Relaxed structures from a DFT study of Ta(HN(CH3)2)(N(CH3)2)2(NH) adsorbed on N-terminated ε-TaN(10-11)

They can include metastable forms and reference structures, such as a clean host or a free molecule. Learned potentials proposed many of the starting structures, and made any amorphous part.

A slab (C6H20N88Ta85), relaxed in rev-vdW-DF2 with the first 98 atoms held:
199
Lattice="14.9646 0 0 -5.2147 13.088 0 0 0 27.5" pbc="T T F"
N 11.251 1.442 6
N 1.955 3.312 6
N 7.623 5.182 6
N -1.673 7.051 6
N 3.996 8.921 6
N 9.664 10.791 6
N 0.368 12.661 6
Ta 7.607 0.112 6.553
Ta 13.276 1.981 6.553
Ta 3.98 3.851 6.553
Ta 9.648 5.721 6.553
Ta 0.352 7.59 6.553
Ta 6.02 9.46 6.553
Ta -3.276 11.33 6.553
N 3.023 0.073 6.961
Ta 1.599 1.541 6.961
N 8.692 1.943 6.961
Ta 7.267 3.411 6.961
N -0.604 3.812 6.961
Ta -2.029 5.281 6.961
N 5.064 5.682 6.961
Ta 3.64 7.15 6.961
N 10.732 7.552 6.961
Ta 9.308 9.02 6.961
N 1.436 9.422 6.961
Ta 0.012 10.89 6.961
N 7.105 11.291 6.961
Ta 5.68 12.76 6.961
Ta 4.886 1.101 7.369
Ta 10.555 2.971 7.369
Ta 1.259 4.841 7.369
Ta 6.927 6.711 7.369
Ta -2.369 8.58 7.369
Ta 3.3 10.45 7.369
Ta 8.968 12.32 7.369
N -0.182 1.239 7.922
N 5.487 3.109 7.922
N 11.155 4.979 7.922
N 1.859 6.848 7.922
N 7.527 8.718 7.922
N -1.769 10.588 7.922
N 3.9 12.457 7.922
N 6.716 0.673 8.447
N 12.385 2.542 8.447
N 3.089 4.412 8.447
N 8.757 6.282 8.447
N -0.539 8.151 8.447
N 5.129 10.021 8.447
N -4.167 11.891 8.447
Ta 8.741 1.212 9
Ta -0.555 3.081 9
Ta 5.113 4.951 9
Ta 10.782 6.821 9
Ta 1.486 8.69 9
Ta 7.154 10.56 9
Ta -2.142 12.43 9
Ta 12.029 0.772 9.408
N 4.157 1.173 9.408
Ta 2.733 2.641 9.408
N 9.826 3.043 9.408
Ta 8.401 4.511 9.408
N 0.529 4.912 9.408
Ta -0.895 6.381 9.408
N 6.198 6.782 9.408
Ta 4.773 8.251 9.408
N -3.098 8.652 9.408
Ta 10.442 10.12 9.408
N 2.57 10.521 9.408
Ta 1.146 11.99 9.408
N 8.239 12.391 9.408
Ta 0.352 0.332 9.816
Ta 6.02 2.201 9.816
Ta 11.689 4.071 9.816
Ta 2.393 5.941 9.816
Ta 8.061 7.811 9.816
Ta -1.235 9.68 9.816
Ta 4.433 11.55 9.816
N 10.248 0.469 10.369
N 0.952 2.339 10.369
N 6.62 4.209 10.369
N 12.289 6.078 10.369
N 2.993 7.948 10.369
N 8.661 9.818 10.369
N -0.635 11.688 10.369
N 7.85 1.772 10.894
N -1.446 3.642 10.894
N 4.223 5.512 10.894
N 9.891 7.382 10.894
N 0.595 9.251 10.894
N 6.263 11.121 10.894
N -3.033 12.991 10.894
Ta 4.206 0.442 11.447
Ta 9.875 2.312 11.447
Ta 0.579 4.181 11.447
Ta 6.247 6.051 11.447
Ta -3.049 7.921 11.447
Ta 2.619 9.79 11.447
Ta 8.288 11.66 11.447
Ta -3.379 11.215 11.846
N 3.704 11.632 11.818
N 14.591 0.394 11.858
Ta 13.179 1.866 11.851
N 5.3 2.261 11.865
Ta 3.886 3.734 11.856
N 10.962 4.135 11.858
Ta 9.55 5.606 11.854
N 1.661 6.013 11.855
Ta 0.248 7.483 11.854
N 7.33 7.88 11.861
Ta 5.916 9.351 11.861
N -1.959 9.752 11.862
Ta 2.28 13.086 11.858
Ta 1.488 1.428 12.269
Ta 7.154 3.3 12.268
Ta 12.823 5.17 12.27
Ta 3.529 7.043 12.267
Ta 9.193 8.911 12.266
Ta -0.103 10.793 12.276
Ta 5.58 12.649 12.261
N 11.392 1.581 12.793
N 2.096 3.443 12.793
N 7.762 5.318 12.795
N -1.532 7.19 12.798
N 4.132 9.051 12.8
N 9.802 10.921 12.792
N 0.49 12.783 12.816
N 3.31 0.958 13.341
N 8.97 2.832 13.33
N -0.325 4.699 13.332
N 11.007 8.439 13.336
N 1.745 10.312 13.314
N 7.391 12.161 13.346
N 5.342 6.574 13.363
Ta 5.404 1.565 13.94
Ta 11.046 3.477 13.936
Ta 1.735 5.345 13.924
Ta 7.413 7.22 13.938
Ta 3.809 10.939 13.856
Ta 9.453 12.817 13.931
Ta -1.879 9.089 13.95
Ta 8.56 1.032 14.25
N 0.768 1.55 14.324
Ta -0.726 2.904 14.267
N 6.443 3.403 14.327
Ta 4.939 4.76 14.27
N 12.101 5.297 14.328
Ta 10.602 6.646 14.275
N 2.777 7.146 14.288
N 8.439 9.056 14.32
Ta 6.921 10.38 14.299
N -0.865 10.909 14.287
Ta -2.347 12.247 14.258
N 4.856 12.774 14.312
Ta 1.343 8.575 14.386
Ta 11.98 0.747 14.592
Ta 2.666 2.611 14.594
Ta 8.328 4.483 14.593
Ta -0.962 6.364 14.599
Ta 10.352 10.087 14.595
Ta 4.623 8.162 14.668
Ta 1.163 11.812 14.672
N 6.836 0.647 15.163
N 12.487 2.569 15.16
N 3.177 4.441 15.155
N 8.843 6.316 15.16
N -0.488 8.175 15.19
N -4.09 11.906 15.167
N 5.131 10.113 15.295
N 1.359 10.195 16.035
H 4.784 12.36 16.285
Ta 3.349 10.169 16.639
H 0.603 9.933 16.679
N 4.089 8.138 16.833
H 2.109 7.329 16.875
H 3.395 6.151 17.181
N 4.486 12.029 17.229
H 7.992 0.206 17.287
H 6.123 8.65 17.265
H 5.732 6.926 17.427
C 3.083 7.192 17.366
H 6.334 11.02 17.506
C 5.349 7.946 17.599
C 8.9 0.011 17.873
H 9.49 0.942 17.929
C 5.73 11.788 18.005
H 6.325 12.716 18.056
H 0.62 11.244 18.158
H 2.949 7.351 18.45
N 2.49 10.292 18.5
H 5.179 8.067 18.684
H 3.406 12.78 18.884
C 1.181 10.738 18.954
H 5.479 11.477 19.027
H 0.568 9.896 19.334
H 4.31 9.63 19.377
C 3.299 9.956 19.661
H 1.285 11.46 19.788
H 2.843 9.133 20.249
H 3.411 10.818 20.352

A slab (C6H20N88Ta85), relaxed in rev-vdW-DF2 with the first 98 atoms held:
199
Lattice="14.9646 0 0 -5.2147 13.088 0 0 0 27.5" pbc="T T F"
N 11.251 1.442 6
N 1.955 3.312 6
N 7.623 5.182 6
N -1.673 7.051 6
N 3.996 8.921 6
N 9.664 10.791 6
N 0.368 12.661 6
Ta 7.607 0.112 6.553
Ta 13.276 1.981 6.553
Ta 3.98 3.851 6.553
Ta 9.648 5.721 6.553
Ta 0.352 7.59 6.553
Ta 6.02 9.46 6.553
Ta -3.276 11.33 6.553
N 3.023 0.073 6.961
Ta 1.599 1.541 6.961
N 8.692 1.943 6.961
Ta 7.267 3.411 6.961
N -0.604 3.812 6.961
Ta -2.029 5.281 6.961
N 5.064 5.682 6.961
Ta 3.64 7.15 6.961
N 10.732 7.552 6.961
Ta 9.308 9.02 6.961
N 1.436 9.422 6.961
Ta 0.012 10.89 6.961
N 7.105 11.291 6.961
Ta 5.68 12.76 6.961
Ta 4.886 1.101 7.369
Ta 10.555 2.971 7.369
Ta 1.259 4.841 7.369
Ta 6.927 6.711 7.369
Ta -2.369 8.58 7.369
Ta 3.3 10.45 7.369
Ta 8.968 12.32 7.369
N -0.182 1.239 7.922
N 5.487 3.109 7.922
N 11.155 4.979 7.922
N 1.859 6.848 7.922
N 7.527 8.718 7.922
N -1.769 10.588 7.922
N 3.9 12.457 7.922
N 6.716 0.673 8.447
N 12.385 2.542 8.447
N 3.089 4.412 8.447
N 8.757 6.282 8.447
N -0.539 8.151 8.447
N 5.129 10.021 8.447
N -4.167 11.891 8.447
Ta 8.741 1.212 9
Ta -0.555 3.081 9
Ta 5.113 4.951 9
Ta 10.782 6.821 9
Ta 1.486 8.69 9
Ta 7.154 10.56 9
Ta -2.142 12.43 9
Ta 12.029 0.772 9.408
N 4.157 1.173 9.408
Ta 2.733 2.641 9.408
N 9.826 3.043 9.408
Ta 8.401 4.511 9.408
N 0.529 4.912 9.408
Ta -0.895 6.381 9.408
N 6.198 6.782 9.408
Ta 4.773 8.251 9.408
N -3.098 8.652 9.408
Ta 10.442 10.12 9.408
N 2.57 10.521 9.408
Ta 1.146 11.99 9.408
N 8.239 12.391 9.408
Ta 0.352 0.332 9.816
Ta 6.02 2.201 9.816
Ta 11.689 4.071 9.816
Ta 2.393 5.941 9.816
Ta 8.061 7.811 9.816
Ta -1.235 9.68 9.816
Ta 4.433 11.55 9.816
N 10.248 0.469 10.369
N 0.952 2.339 10.369
N 6.62 4.209 10.369
N 12.289 6.078 10.369
N 2.993 7.948 10.369
N 8.661 9.818 10.369
N -0.635 11.688 10.369
N 7.85 1.772 10.894
N -1.446 3.642 10.894
N 4.223 5.512 10.894
N 9.891 7.382 10.894
N 0.595 9.251 10.894
N 6.263 11.121 10.894
N -3.033 12.991 10.894
Ta 4.206 0.442 11.447
Ta 9.875 2.312 11.447
Ta 0.579 4.181 11.447
Ta 6.247 6.051 11.447
Ta -3.049 7.921 11.447
Ta 2.619 9.79 11.447
Ta 8.288 11.66 11.447
N 14.587 0.417 11.814
Ta 2.289 13.085 11.846
Ta 13.163 1.869 11.856
N 5.294 2.264 11.86
Ta 3.884 3.736 11.852
N 10.968 4.131 11.865
Ta 9.554 5.603 11.857
N 1.667 6.003 11.859
Ta 0.254 7.475 11.854
N 7.331 7.883 11.857
Ta 5.918 9.352 11.856
N -1.965 9.748 11.861
Ta -3.38 11.219 11.862
N 3.71 11.622 11.863
Ta 1.501 1.434 12.25
Ta 7.155 3.297 12.271
Ta 12.823 5.168 12.269
Ta 3.527 7.04 12.271
Ta 9.198 8.914 12.27
Ta -0.103 10.779 12.265
Ta 5.566 12.662 12.274
N 11.373 1.566 12.812
N 2.1 3.451 12.795
N 7.763 5.312 12.794
N -1.533 7.186 12.794
N 4.138 9.06 12.8
N 9.798 10.923 12.798
N 0.505 12.79 12.793
N 3.306 0.944 13.348
N 8.978 2.828 13.342
N -0.327 4.698 13.334
N 5.342 6.567 13.335
N 1.712 10.309 13.335
N 7.411 12.179 13.312
N 11.01 8.439 13.365
Ta 9.479 12.812 13.847
Ta 5.365 1.595 13.935
Ta 11.074 3.435 13.941
Ta 1.75 5.344 13.938
Ta 7.405 7.213 13.927
Ta -1.88 9.086 13.938
Ta 3.787 10.958 13.951
Ta 8.536 1.031 14.26
N 0.773 1.551 14.27
Ta -0.729 2.896 14.259
N 6.431 3.42 14.325
Ta 4.933 4.772 14.272
N 12.113 5.272 14.33
Ta 10.609 6.627 14.271
N 2.806 7.166 14.329
Ta 1.308 8.517 14.276
N 8.446 9.017 14.297
N -0.852 10.919 14.316
Ta -2.371 12.247 14.286
N 4.805 12.781 14.286
Ta 7.008 10.433 14.378
Ta 2.64 2.605 14.608
Ta 8.334 4.479 14.594
Ta -0.967 6.351 14.593
Ta 4.707 8.232 14.599
Ta 1.055 11.955 14.594
Ta 12.044 0.607 14.661
Ta 10.307 10.04 14.676
N 6.791 0.689 15.167
N 12.508 2.515 15.165
N 3.179 4.432 15.158
N 8.845 6.309 15.157
N -0.45 8.183 15.162
N 5.188 10.047 15.195
N -4.165 12 15.277
N 7.043 12.127 16.072
Ta 9.038 12.019 16.569
H 6.247 11.888 16.677
H 1.634 1.891 16.903
H 8.047 8.983 16.934
N 9.907 10.031 16.869
H 2.18 0.193 17.159
H 9.476 7.969 17.174
H -3.103 10.791 17.27
C 9.044 8.959 17.398
N 0.122 0.521 17.504
C 1.497 0.965 17.529
H -0.547 2.535 17.544
H -3.305 9.053 17.581
C -3.8 10.037 17.655
H 13.154 1.364 17.866
C 14.221 1.569 18.048
H 6.1 10.735 18.09
H 8.942 9.05 18.494
H 1.801 1.258 18.553
H -4.006 10.249 18.722
N 7.864 11.773 18.737
H 7.446 12.71 18.694
C 6.739 10.832 18.976
H -0.575 1.714 19.134
H 7.145 9.841 19.209
H 9.585 12.476 19.749
H 6.123 11.165 19.827
C 8.767 11.766 19.912
H 9.191 10.76 20.027
H 8.224 12.02 20.837

A slab (C6H20N88Ta85), relaxed in rev-vdW-DF2 with the first 98 atoms held:
199
Lattice="14.9646 0 0 -5.2147 13.088 0 0 0 27.5" pbc="T T F"
N 11.251 1.442 6
N 1.955 3.312 6
N 7.623 5.182 6
N -1.673 7.051 6
N 3.996 8.921 6
N 9.664 10.791 6
N 0.368 12.661 6
Ta 7.607 0.112 6.553
Ta 13.276 1.981 6.553
Ta 3.98 3.851 6.553
Ta 9.648 5.721 6.553
Ta 0.352 7.59 6.553
Ta 6.02 9.46 6.553
Ta -3.276 11.33 6.553
N 3.023 0.073 6.961
Ta 1.599 1.541 6.961
N 8.692 1.943 6.961
Ta 7.267 3.411 6.961
N -0.604 3.812 6.961
Ta -2.029 5.281 6.961
N 5.064 5.682 6.961
Ta 3.64 7.15 6.961
N 10.732 7.552 6.961
Ta 9.308 9.02 6.961
N 1.436 9.422 6.961
Ta 0.012 10.89 6.961
N 7.105 11.291 6.961
Ta 5.68 12.76 6.961
Ta 4.886 1.101 7.369
Ta 10.555 2.971 7.369
Ta 1.259 4.841 7.369
Ta 6.927 6.711 7.369
Ta -2.369 8.58 7.369
Ta 3.3 10.45 7.369
Ta 8.968 12.32 7.369
N -0.182 1.239 7.922
N 5.487 3.109 7.922
N 11.155 4.979 7.922
N 1.859 6.848 7.922
N 7.527 8.718 7.922
N -1.769 10.588 7.922
N 3.9 12.457 7.922
N 6.716 0.673 8.447
N 12.385 2.542 8.447
N 3.089 4.412 8.447
N 8.757 6.282 8.447
N -0.539 8.151 8.447
N 5.129 10.021 8.447
N -4.167 11.891 8.447
Ta 8.741 1.212 9
Ta -0.555 3.081 9
Ta 5.113 4.951 9
Ta 10.782 6.821 9
Ta 1.486 8.69 9
Ta 7.154 10.56 9
Ta -2.142 12.43 9
Ta 12.029 0.772 9.408
N 4.157 1.173 9.408
Ta 2.733 2.641 9.408
N 9.826 3.043 9.408
Ta 8.401 4.511 9.408
N 0.529 4.912 9.408
Ta -0.895 6.381 9.408
N 6.198 6.782 9.408
Ta 4.773 8.251 9.408
N -3.098 8.652 9.408
Ta 10.442 10.12 9.408
N 2.57 10.521 9.408
Ta 1.146 11.99 9.408
N 8.239 12.391 9.408
Ta 0.352 0.332 9.816
Ta 6.02 2.201 9.816
Ta 11.689 4.071 9.816
Ta 2.393 5.941 9.816
Ta 8.061 7.811 9.816
Ta -1.235 9.68 9.816
Ta 4.433 11.55 9.816
N 10.248 0.469 10.369
N 0.952 2.339 10.369
N 6.62 4.209 10.369
N 12.289 6.078 10.369
N 2.993 7.948 10.369
N 8.661 9.818 10.369
N -0.635 11.688 10.369
N 7.85 1.772 10.894
N -1.446 3.642 10.894
N 4.223 5.512 10.894
N 9.891 7.382 10.894
N 0.595 9.251 10.894
N 6.263 11.121 10.894
N -3.033 12.991 10.894
Ta 4.206 0.442 11.447
Ta 9.875 2.312 11.447
Ta 0.579 4.181 11.447
Ta 6.247 6.051 11.447
Ta -3.049 7.921 11.447
Ta 2.619 9.79 11.447
Ta 8.288 11.66 11.447
N 1.658 6.012 11.848
N 14.598 0.389 11.855
Ta 13.183 1.861 11.854
N 5.297 2.27 11.861
Ta 3.885 3.743 11.86
N 10.971 4.136 11.86
Ta 9.56 5.607 11.851
Ta 0.249 7.482 11.857
N 7.328 7.878 11.85
Ta 5.905 9.342 11.853
N -1.961 9.746 11.854
Ta -3.373 11.214 11.855
N 3.713 11.609 11.86
Ta 2.299 13.082 11.851
Ta 1.492 1.424 12.266
Ta 7.164 3.302 12.267
Ta 12.825 5.182 12.272
Ta 3.53 7.032 12.287
Ta 9.195 8.907 12.265
Ta -0.106 10.792 12.264
Ta 5.568 12.647 12.266
N 11.391 1.574 12.796
N 2.09 3.435 12.784
N 7.777 5.316 12.786
N -1.532 7.184 12.801
N 4.119 9.039 12.81
N 9.804 10.919 12.796
N 0.51 12.805 12.794
N 3.31 0.97 13.337
N 8.978 2.825 13.339
N 11.012 8.443 13.335
N 1.715 10.337 13.312
N 7.383 12.177 13.334
N -0.338 4.676 13.372
N 5.357 6.574 13.356
Ta 5.379 1.619 13.941
Ta 11.052 3.48 13.934
Ta 1.715 5.273 13.886
Ta 7.432 7.201 13.918
Ta -1.875 9.073 13.929
Ta 3.807 10.932 13.937
Ta 9.465 12.815 13.936
Ta 8.561 1.027 14.269
N 0.79 1.526 14.331
Ta -0.736 2.851 14.25
N 6.448 3.437 14.328
Ta 4.955 4.79 14.291
N 12.108 5.302 14.33
Ta 10.609 6.654 14.275
N 2.746 7.123 14.345
Ta 1.31 8.573 14.255
N 8.475 9.021 14.325
Ta 6.969 10.367 14.256
N -0.82 10.913 14.325
Ta -2.32 12.261 14.275
N 4.848 12.765 14.32
Ta 11.954 0.734 14.59
Ta 2.666 2.607 14.59
Ta 8.334 4.486 14.591
Ta -0.985 6.334 14.649
Ta 10.365 10.088 14.599
Ta 1.072 11.961 14.594
Ta 4.699 8.129 14.726
N -0.427 8.224 15.138
N 5.248 10.036 15.139
N 6.808 0.702 15.16
N 12.474 2.565 15.154
N 8.853 6.309 15.165
N -4.075 11.908 15.164
N 3.166 4.488 15.298
N 0.749 5.715 15.782
H 0.55 4.79 16.199
Ta 2.799 6.189 16.387
N 4.329 7.766 16.869
H 0.448 7.552 16.967
H 5.83 6.257 17.111
H 3.152 9.518 17.113
H 3.424 3.159 17.236
H 6.415 7.927 17.326
C 5.567 7.242 17.512
C 3.972 8.992 17.614
H 4.834 9.678 17.636
H 1.214 9.608 17.667
N 1.012 7.506 17.83
N 3.18 5.103 18.052
C 3.409 3.672 18.208
H 0.418 5.532 18.368
C 0.917 8.861 18.413
H 5.425 7.171 18.604
H 4.384 3.476 18.695
C 0.312 6.561 18.73
H 3.689 8.752 18.654
H -0.124 9.075 18.715
H 2.627 3.214 18.843
H -0.762 6.81 18.802
H 3.143 6.812 19.314
H 1.562 8.952 19.297
C 3.324 5.731 19.364
H 0.744 6.626 19.736
H 4.339 5.564 19.771
H 2.611 5.293 20.088
